Relaxed structures from a DFT study of interstitial H in C (Fd-3m)

They can include metastable forms and reference structures, such as a clean host or a free molecule. Learned potentials proposed many of the starting structures, and made any amorphous part.

A periodic cell (C256H, charge -1), relaxed in HSEsol:
257
Lattice="-7.0689 7.0689 7.0689 7.0689 -7.0689 7.0689 7.0689 7.0689 -7.0689" pbc="T T T"
C 7.072 5.31 -5.303
C 6.19 4.431 -4.412
C 7.948 6.188 -4.425
C 6.175 7.954 -4.427
C 7.052 7.072 -3.55
C 7.071 3.538 -3.531
C 3.538 3.563 -3.505
C 5.298 5.31 -3.53
C 8.83 5.297 -3.546
C 5.297 8.839 -3.537
C 7.949 4.416 -2.653
C 6.176 6.188 -2.654
C 4.415 7.956 -2.651
C 2.652 2.658 -2.646
C 6.19 2.656 -2.637
C 4.415 4.435 -2.633
C 2.647 6.189 -2.646
C 3.534 1.77 -1.764
C 7.072 1.765 -1.758
C 1.764 3.537 -1.764
C 5.298 3.539 -1.758
C 8.83 3.522 -1.771
C 3.532 5.312 -1.757
C 7.055 5.297 -1.771
C 1.763 7.072 -1.763
C 5.297 7.072 -1.767
C 3.533 8.839 -1.768
C 1.769 10.606 -1.768
C 2.65 0.886 -0.883
C 6.185 0.882 -0.879
C 9.723 0.881 -0.878
C 7.948 2.643 -0.88
C 11.486 2.649 -0.885
C 4.415 2.652 -0.879
C 2.647 4.422 -0.879
C 6.176 4.415 -0.88
C 9.706 4.396 -0.896
C 0.878 6.19 -0.879
C 4.414 6.19 -0.878
C 7.929 6.173 -0.896
C 2.649 7.955 -0.882
C 6.182 7.953 -0.885
C 0.887 9.726 -0.881
C 3.535 0.002 0
C 7.069 -0.002 0.003
C 10.604 0 0.003
C 1.765 1.77 0
C 5.296 1.763 0.004
C 8.835 1.764 0.003
C 3.531 3.536 0.003
C 7.052 3.518 0.003
C 10.597 3.53 -0.004
C 1.763 5.305 0.003
C 5.297 5.302 0.003
C 8.789 5.256 -0.004
C -0.004 7.075 0.007
C 3.533 7.071 0.003
C 7.063 7.064 -0.004
C 1.769 8.839 0.001
C 0.027 10.632 0.006
C 2.655 -0.879 0.882
C 6.186 -0.886 0.885
C 9.719 -0.884 0.887
C 13.254 -0.88 0.882
C 0.882 0.887 0.882
C 4.415 0.882 0.885
C 7.951 0.882 0.887
C 11.484 0.885 0.883
C 6.175 2.642 0.886
C 9.716 2.649 0.884
C 2.648 2.653 0.885
C 0.878 4.424 0.886
C 4.415 4.417 0.887
C 7.923 4.39 0.88
C 2.649 6.186 0.887
C 6.182 6.183 0.884
C 0.888 7.958 0.89
C 4.418 7.951 0.883
C 2.653 9.721 0.882
C -0.838 9.767 0.889
C 0.899 11.504 0.882
C 10.603 -1.764 1.771
C 1.766 0.003 1.765
C 5.3 -0.002 1.769
C 8.834 0 1.771
C 12.365 0.003 1.764
C -0.004 1.77 1.764
C 3.531 1.767 1.769
C 7.064 1.764 1.771
C 10.6 1.768 1.768
C 1.763 3.537 1.768
C 5.297 3.531 1.771
C 8.829 3.531 1.766
C -0.006 5.31 1.768
C 3.533 5.301 1.771
C 7.064 5.296 1.766
C -1.716 7.117 1.82
C 1.769 7.07 1.771
C 5.301 7.067 1.768
C 0.022 8.85 1.781
C 3.536 8.832 1.764
C -1.755 10.626 1.781
C 1.774 10.608 1.766
C 4.417 -0.886 2.649
C 2.647 0.884 2.649
C 0.88 2.653 2.649
C -0.887 4.424 2.649
C 4.419 9.711 2.642
C 2.653 11.483 2.644
C 9.721 -2.646 2.658
C 7.949 -0.883 2.655
C 11.484 -0.88 2.652
C 6.182 0.882 2.655
C 9.717 0.885 2.653
C 4.415 2.648 2.655
C 7.949 2.649 2.654
C 2.65 4.416 2.655
C 6.182 4.416 2.654
C 0.887 6.188 2.658
C 4.418 6.183 2.653
C -0.838 7.957 2.698
C 2.653 7.95 2.652
C 0.896 9.725 2.657
C -2.647 9.767 2.698
C 5.299 -1.773 3.531
C 8.833 -1.764 3.538
C 3.528 -0.005 3.53
C 7.063 -0.001 3.54
C 10.6 0.003 3.536
C 1.76 1.766 3.531
C 5.297 1.764 3.54
C 8.832 1.768 3.538
C -0.003 3.537 3.534
C 3.532 3.53 3.54
C 7.066 3.533 3.538
C -1.768 5.31 3.53
C 1.769 5.3 3.538
C 5.301 5.299 3.538
C -3.529 7.075 3.532
C 3.536 7.067 3.536
C 1.774 8.834 3.539
C 5.304 8.833 3.532
C 3.536 10.587 3.519
C 0.027 7.074 3.564
C -1.755 8.85 3.558
C 4.412 -2.679 4.391
C 7.949 -2.649 4.421
C 2.637 -0.896 4.396
C 6.176 -0.883 4.424
C 0.854 0.879 4.391
C 4.411 0.878 4.422
C 7.947 0.885 4.424
C 2.65 2.643 4.424
C 6.182 2.649 4.424
C -0.887 2.653 4.417
C 9.719 2.654 4.417
C -2.65 4.424 4.415
C 0.884 4.416 4.421
C 4.418 4.414 4.424
C 7.953 4.42 4.417
C -4.415 6.19 4.414
C -0.878 6.188 4.423
C 2.654 6.183 4.423
C 6.188 6.186 4.417
C -2.646 7.958 4.424
C 0.899 7.951 4.435
C 4.42 7.95 4.418
C 2.653 9.712 4.415
C 5.299 -3.538 5.296
C 3.529 -1.813 5.256
C 7.063 -1.764 5.305
C 1.72 -0.004 5.256
C 5.281 -0.004 5.313
C 3.529 1.748 5.313
C -0.005 1.766 5.296
C 7.063 1.767 5.311
C -1.768 3.537 5.299
C 1.769 3.529 5.305
C 5.3 3.53 5.311
C -3.533 5.305 5.299
C 0.001 5.3 5.305
C 3.536 5.299 5.305
C 7.07 5.305 5.301
C -5.3 7.072 5.299
C -1.766 7.07 5.305
C 1.776 7.068 5.312
C 5.303 7.069 5.301
C 3.536 8.833 5.302
C 4.37 -0.935 6.134
C 2.598 0.837 6.134
C 6.186 -6.184 6.184
C 7.949 -4.414 6.186
C 6.176 -2.645 6.187
C 6.174 0.888 6.206
C 0.888 2.643 6.187
C 4.422 2.641 6.206
C -2.651 2.653 6.184
C -4.415 4.422 6.183
C -0.881 4.416 6.186
C 2.654 4.414 6.19
C 6.191 4.423 6.188
C -6.183 6.19 6.183
C -2.649 6.186 6.186
C 0.886 6.183 6.19
C 4.42 6.185 6.187
C 3.306 -0.227 6.842
C 7.069 -7.066 7.067
C 5.3 -5.301 7.067
C 7.063 -3.53 7.069
C 5.281 -1.757 7.065
C 1.776 1.748 7.065
C -1.767 1.767 7.067
C 5.353 1.82 7.117
C -3.533 3.536 7.067
C 0.004 3.53 7.069
C 3.54 3.531 7.076
C -5.293 5.312 7.068
C -1.766 5.301 7.069
C 1.769 5.299 7.072
C 5.303 5.305 7.07
H 3.975 0.442 7.512
C 4.411 -2.647 7.947
C 2.598 -0.935 7.906
C 0.886 0.878 7.947
C 6.182 -4.414 7.951
C 6.174 -0.863 7.958
C -0.881 2.648 7.951
C 2.67 2.641 7.958
C -2.649 4.417 7.951
C 0.888 4.414 7.955
C 4.422 4.424 7.959
C 4.645 1.112 8.181
C 5.297 -3.529 8.833
C 3.529 -1.757 8.817
C 1.776 -0.004 8.817
C 0.004 1.764 8.833
C -1.765 3.531 8.833
C 1.775 3.53 8.837
C -3.533 5.302 8.834
C 0.001 5.299 8.837
C 3.581 1.82 8.889
C 4.415 -4.414 9.718
C 2.65 -2.645 9.712
C 0.888 -0.883 9.712
C 4.422 -0.863 9.711
C -0.881 0.882 9.718
C 2.67 0.888 9.711
C 0.888 2.649 9.718
C -0.882 4.416 9.718
C 3.532 -3.53 10.599
C 1.769 -1.764 10.599
C 0.004 -0.001 10.599
C 1.775 1.767 10.599
C 0.002 3.533 10.603
C 0.888 0.885 11.483
C -0.882 2.649 11.486
C 0.001 1.768 12.368
